Relaxed structures: Pm-3m VTc(110) on Fd-3m Ca2Nb2O7(110)

6 cells of VTc(110) on 1 of Ca2Nb2O7(110), with [1-12] along [1-10]; the film is strained by +0.1% and +0.1% in the plane and +0.0% along its normal. The learned potential PET-MAD placed the film on the substrate, for up to three pairs of terminations. DFT then relaxed up to 6 Å on each side of the interface, with the rest of the substrate held and the rest of the film rigid, and the same atoms of each slab alone.

The interface (20 Ca, 20 Nb, 70 O, 36 Tc and 36 V atoms), relaxed in r2SCAN+rVV10:
182
Lattice="7.3645 0 0 0 10.415 0 0 0 44.8" pbc="T T F"
O 1.492 2.868 6.73
O 5.863 2.868 6.738
Nb 7.36 3.786 7.231
Ca 3.673 4.006 7.286
O 1.39 5.416 7.5
O 5.986 5.421 7.499
O 3.684 6.147 8.688
Ca 1.875 1.319 8.939
Ca 5.483 1.318 8.942
O 3.678 2.783 9.009
O 0.001 3.284 9.04
O 0 7.291 8.963
O 3.681 10.117 8.998
Nb 1.745 6.417 9.054
Nb 5.614 6.416 9.056
O 7.363 0.307 9.208
O 2.253 7.931 10.211
O 5.115 7.932 10.213
O 1.471 5.232 10.447
O 5.891 5.231 10.448
Nb 3.682 9.238 10.592
Ca 0.001 9.172 10.75
Nb 0 3.808 10.93
Ca 3.682 3.805 10.972
O 1.462 2.675 11.243
O 5.9 2.676 11.24
O 2.259 0.065 11.267
O 5.102 0.066 11.27
O 0 0.596 12.675
Nb 1.841 1.302 12.675
Nb 5.523 1.302 12.675
O 3.682 2.008 12.675
O 0 4.612 12.675
O 3.682 5.207 12.675
Ca 1.841 6.509 12.675
Ca 5.523 6.509 12.675
O 0 7.811 12.675
O 3.682 8.407 12.675
O 2.262 0 14.094
O 5.102 0 14.094
O 1.42 2.604 14.094
O 5.945 2.604 14.094
Nb 0 3.906 14.516
Ca 3.682 3.906 14.516
Ca 0 9.113 14.516
Nb 3.682 9.113 14.516
O 1.42 5.207 14.937
O 5.945 5.207 14.937
O 2.262 7.811 14.937
O 5.102 7.811 14.937
O 0 0 16.357
Ca 1.841 1.302 16.357
Ca 5.523 1.302 16.357
O 3.682 2.604 16.357
O 0 3.2 16.357
O 3.682 5.803 16.357
Nb 1.841 6.509 16.357
Nb 5.523 6.509 16.357
O 0 7.215 16.357
O 3.682 9.819 16.357
O 1.42 5.207 17.777
O 5.945 5.207 17.777
O 2.262 7.811 17.777
O 5.102 7.811 17.777
Nb 0 3.906 18.198
Ca 3.682 3.906 18.198
Ca 0 9.113 18.198
Nb 3.682 9.113 18.198
O 2.262 0 18.619
O 5.102 0 18.619
O 1.42 2.604 18.619
O 5.945 2.604 18.619
O 7.351 0.623 20.013
Nb 1.792 1.238 20.006
Nb 5.448 1.271 19.998
O 3.666 2.042 20.004
O -0.001 4.667 20.04
O 3.683 5.268 19.981
Ca 1.884 6.623 19.973
Ca 5.501 6.608 19.968
O 3.695 8.474 20.033
O 0.007 7.859 20.064
O 2.265 0.043 21.44
O 5.126 0.052 21.448
O 5.899 2.664 21.401
O 1.437 2.638 21.467
Ca 3.682 3.822 21.651
Nb 7.341 3.785 21.813
Ca 0.007 9.172 21.971
Nb 3.696 9.282 22.138
O 5.852 5.296 22.236
O 1.513 5.229 22.288
O 2.291 7.907 22.462
O 5.146 7.964 22.499
O 0.039 0.295 23.476
O 3.75 2.764 23.587
Nb 1.768 6.455 23.617
Nb 5.606 6.477 23.61
Ca 1.902 1.316 23.73
O 7.18 3.444 23.659
O 0.036 7.283 23.738
O 3.694 10.108 23.736
Ca 5.558 1.331 23.773
O 3.7 6.149 23.984
Ca 3.504 4.094 25.184
O 1.462 5.381 25.26
O 5.98 5.616 25.343
Nb 7.325 3.96 25.609
O 1.537 2.685 25.67
O 6.197 2.193 26.04
V 6.129 6.037 27.315
V 6.274 0.908 27.479
V 1.535 2.599 27.495
Tc 1.281 5.313 27.559
Tc 3.743 6.963 27.712
V 1.289 7.832 27.676
Tc 6.214 8.702 27.66
V 3.804 9.56 27.673
Tc 1.341 10.387 27.704
Tc 3.814 1.746 27.803
Tc 6.136 3.469 27.762
V 3.768 4.416 27.945
V 2.541 0.897 29.705
Tc 0.093 1.755 29.714
V 0.102 4.38 29.727
Tc 0.096 6.953 29.711
V 5.035 7.817 29.668
Tc 2.55 8.713 29.743
V 0.087 9.596 29.687
V 5.004 2.563 29.815
Tc 2.527 3.528 29.791
Tc 5.031 5.24 29.78
V 2.551 6.161 29.779
Tc 5.02 10.409 29.753
V 3.784 9.569 31.843
Tc 1.323 0.023 31.863
V 6.247 0.881 31.862
Tc 3.783 1.76 31.862
V 1.323 2.624 31.856
Tc 6.239 3.492 31.869
V 3.774 4.373 31.888
Tc 1.314 5.243 31.871
V 6.237 6.108 31.86
Tc 3.768 6.971 31.863
V 1.307 7.851 31.855
Tc 6.234 8.696 31.858
Tc 5.005 0.026 33.98
V 2.549 0.894 33.973
Tc 0.095 1.762 33.98
V 5.004 2.63 33.973
Tc 2.55 3.498 33.98
V 0.094 4.366 33.973
Tc 5.005 5.233 33.98
V 2.549 6.102 33.973
Tc 0.095 6.969 33.98
V 5.004 7.837 33.973
Tc 2.55 8.705 33.98
V 0.094 9.573 33.973
Tc 1.324 0.026 36.069
V 6.235 0.896 36.093
Tc 3.779 1.762 36.069
V 1.325 2.632 36.093
Tc 6.234 3.498 36.069
V 3.78 4.368 36.093
Tc 1.324 5.234 36.069
V 6.235 6.104 36.093
Tc 3.779 6.97 36.069
V 1.325 7.84 36.093
Tc 6.234 8.706 36.069
V 3.78 9.575 36.093
Tc 5.005 0.024 38.092
V 2.55 0.893 38.119
Tc 0.096 1.759 38.092
V 5.005 2.629 38.119
Tc 2.551 3.495 38.092
V 0.095 4.365 38.119
Tc 5.005 5.231 38.092
V 2.55 6.1 38.119
Tc 0.096 6.967 38.092
V 5.005 7.836 38.119
Tc 2.551 8.703 38.092
V 0.095 9.572 38.119

The slab of Fd-3m Ca2Nb2O7(110) alone (20 Ca, 20 Nb and 70 O atoms), relaxed in r2SCAN+rVV10:
110
Lattice="7.3645 0 0 0 10.415 0 0 0 33.6" pbc="T T F"
O 1.492 2.868 7.202
O 5.863 2.868 7.209
Nb 7.36 3.786 7.702
Ca 3.673 4.006 7.757
O 1.39 5.416 7.971
O 5.986 5.421 7.97
O 3.684 6.147 9.159
Ca 1.875 1.319 9.41
Ca 5.483 1.318 9.413
O 0 7.291 9.434
O 3.678 2.783 9.48
O 0.001 3.284 9.511
Nb 1.745 6.417 9.525
Nb 5.614 6.416 9.527
O 3.681 10.117 9.47
O 7.363 0.307 9.68
O 2.253 7.931 10.682
O 5.115 7.932 10.685
O 1.471 5.232 10.919
O 5.891 5.231 10.919
Nb 3.682 9.238 11.063
Ca 0.001 9.172 11.221
Nb 0 3.808 11.401
Ca 3.682 3.805 11.444
O 2.259 0.065 11.739
O 5.102 0.066 11.741
O 1.462 2.675 11.714
O 5.9 2.676 11.712
O 0 0.596 13.146
Nb 1.841 1.302 13.146
Nb 5.523 1.302 13.146
O 3.682 2.008 13.146
O 0 4.612 13.146
O 3.682 5.207 13.146
Ca 1.841 6.509 13.146
Ca 5.523 6.509 13.146
O 0 7.811 13.146
O 3.682 8.407 13.146
O 2.262 0 14.566
O 5.102 0 14.566
O 1.42 2.604 14.566
O 5.945 2.604 14.566
Nb 0 3.906 14.987
Ca 3.682 3.906 14.987
Ca 0 9.113 14.987
Nb 3.682 9.113 14.987
O 1.42 5.207 15.409
O 5.945 5.207 15.409
O 2.262 7.811 15.409
O 5.102 7.811 15.409
O 0 0 16.828
Ca 1.841 1.302 16.828
Ca 5.523 1.302 16.828
O 3.682 2.604 16.828
O 0 3.2 16.828
O 3.682 5.803 16.828
Nb 1.841 6.509 16.828
Nb 5.523 6.509 16.828
O 0 7.215 16.828
O 3.682 9.819 16.828
O 1.42 5.207 18.248
O 5.945 5.207 18.248
O 2.262 7.811 18.248
O 5.102 7.811 18.248
Nb 0 3.906 18.669
Ca 3.682 3.906 18.669
Ca 0 9.113 18.669
Nb 3.682 9.113 18.669
O 2.262 0 19.091
O 5.102 0 19.091
O 1.42 2.604 19.091
O 5.945 2.604 19.091
O 0.014 0.638 20.497
Nb 5.56 1.22 20.485
Nb 1.923 1.258 20.484
O 3.693 2.058 20.482
O 0 4.692 20.517
O 3.682 5.28 20.47
Ca 1.899 6.673 20.483
Ca 5.466 6.672 20.481
O 7.363 7.879 20.547
O 3.682 8.486 20.505
O 2.261 0.073 21.931
O 5.093 0.074 21.926
O 1.448 2.673 21.903
O 5.923 2.671 21.903
Nb 0.003 3.818 22.214
Ca 3.692 3.843 22.158
Ca 0.009 9.182 22.489
O 1.503 5.236 22.745
O 5.864 5.238 22.745
Nb 3.681 9.254 22.667
O 2.25 7.949 22.945
O 5.116 7.955 22.951
O 7.362 0.334 23.986
O 3.681 2.849 24.147
O -0.001 3.297 24.124
Nb 1.755 6.422 24.125
Nb 5.614 6.425 24.125
Ca 1.844 1.397 24.227
Ca 5.514 1.395 24.231
O 0.003 7.291 24.197
O 3.68 10.145 24.235
O 3.684 6.224 24.526
O 1.385 5.419 25.667
O 5.983 5.422 25.668
Nb 7.363 3.793 25.933
Ca 3.68 4.027 25.896
O 1.494 2.874 26.425
O 5.865 2.876 26.423

The strained slab of Pm-3m VTc(110) alone (36 Tc and 36 V atoms), relaxed in r2SCAN+rVV10:
72
Lattice="7.3645 0 0 0 10.415 0 0 0 24" pbc="T T F"
Tc 1.311 0.02 6.78
V 6.22 0.888 6.791
Tc 3.766 1.756 6.78
V 1.311 2.624 6.791
Tc 6.22 3.492 6.78
V 3.766 4.36 6.79
Tc 1.311 5.228 6.78
V 6.221 6.096 6.791
Tc 3.765 6.964 6.78
V 1.311 7.832 6.79
Tc 6.22 8.699 6.78
V 3.766 9.567 6.79
Tc 4.993 0.021 8.817
V 2.539 0.889 8.795
Tc 0.084 1.756 8.816
V 4.994 2.624 8.795
Tc 2.539 3.492 8.817
V 0.084 4.36 8.795
Tc 4.993 5.228 8.817
V 2.539 6.096 8.795
Tc 0.084 6.964 8.817
V 4.994 7.832 8.795
Tc 2.538 8.7 8.817
V 0.084 9.568 8.795
Tc 1.311 0.02 10.933
V 6.221 0.889 10.938
Tc 3.766 1.756 10.933
V 1.311 2.625 10.938
Tc 6.221 3.492 10.933
V 3.766 4.36 10.939
Tc 1.311 5.228 10.933
V 6.221 6.096 10.939
Tc 3.766 6.964 10.933
V 1.311 7.832 10.939
Tc 6.221 8.7 10.933
V 3.766 9.568 10.938
V 2.538 0.888 13.044
V 4.992 2.624 13.044
V 0.083 4.36 13.044
V 2.538 6.096 13.044
V 4.992 7.832 13.044
V 0.083 9.568 13.044
Tc 4.993 0.02 13.051
Tc 0.084 1.756 13.051
Tc 2.539 3.492 13.051
Tc 4.993 5.228 13.051
Tc 0.084 6.964 13.051
Tc 2.539 8.7 13.051
Tc 1.312 0.021 15.14
Tc 3.767 1.757 15.14
Tc 6.222 3.493 15.14
Tc 1.312 5.229 15.14
Tc 3.767 6.964 15.14
Tc 6.222 8.7 15.14
V 6.224 0.891 15.164
V 1.314 2.627 15.164
V 3.769 4.362 15.164
V 6.224 6.098 15.164
V 1.314 7.834 15.164
V 3.769 9.57 15.164
Tc 4.994 0.018 17.164
V 2.539 0.887 17.19
Tc 0.084 1.754 17.164
V 4.993 2.623 17.19
Tc 2.539 3.49 17.164
V 0.084 4.359 17.19
Tc 4.994 5.226 17.164
V 2.539 6.095 17.19
Tc 0.084 6.961 17.164
V 4.993 7.831 17.19
Tc 2.539 8.697 17.164
V 0.084 9.567 17.19
